Relaxed point defects in TiGeSb (Pnma)

Each is one defect in a periodic cell, named by the atoms that it adds and removes. Nearby atoms may have rearranged, and its site needn't be the most stable one. Unless it was free, the lattice is the bulk crystal's, which may come from another functional.

One interstitial O atom (Ge8OSb8Ti8), relaxed in r2SCAN with the lattice free:
25
Lattice="0 7.5101 0 6.8308 -3.755 -0.0334 -6.7868 7.5101 -9.0855" pbc="T T T"
Ge -5.986 8.487 -8.793
Ge -5.941 12.242 -8.687
Sb -4.009 6.774 -7.92
Sb -4.009 10.199 -7.92
Ti -1.579 4.732 -7.621
Ti -1.641 8.487 -7.617
O -3.125 4.732 -6.462
Ti 1.702 4.732 -6.042
Ti 1.704 8.487 -6.007
Sb -0.471 2.833 -5.849
Sb -0.471 6.631 -5.849
Ge -2.602 8.487 -4.933
Ge -2.616 4.732 -4.608
Ge 2.614 2.895 -4.146
Ge 2.614 6.568 -4.146
Sb 0.543 4.732 -3.278
Sb 0.549 8.487 -3.266
Ti -1.662 2.801 -3.06
Ti -1.662 6.662 -3.06
Ti 1.732 2.882 -1.529
Ti 1.732 6.582 -1.529
Sb 3.984 0.977 -1.332
Sb 4.003 4.732 -1.279
Ge 6.049 -0.859 -0.435
Ge 6.049 2.812 -0.435
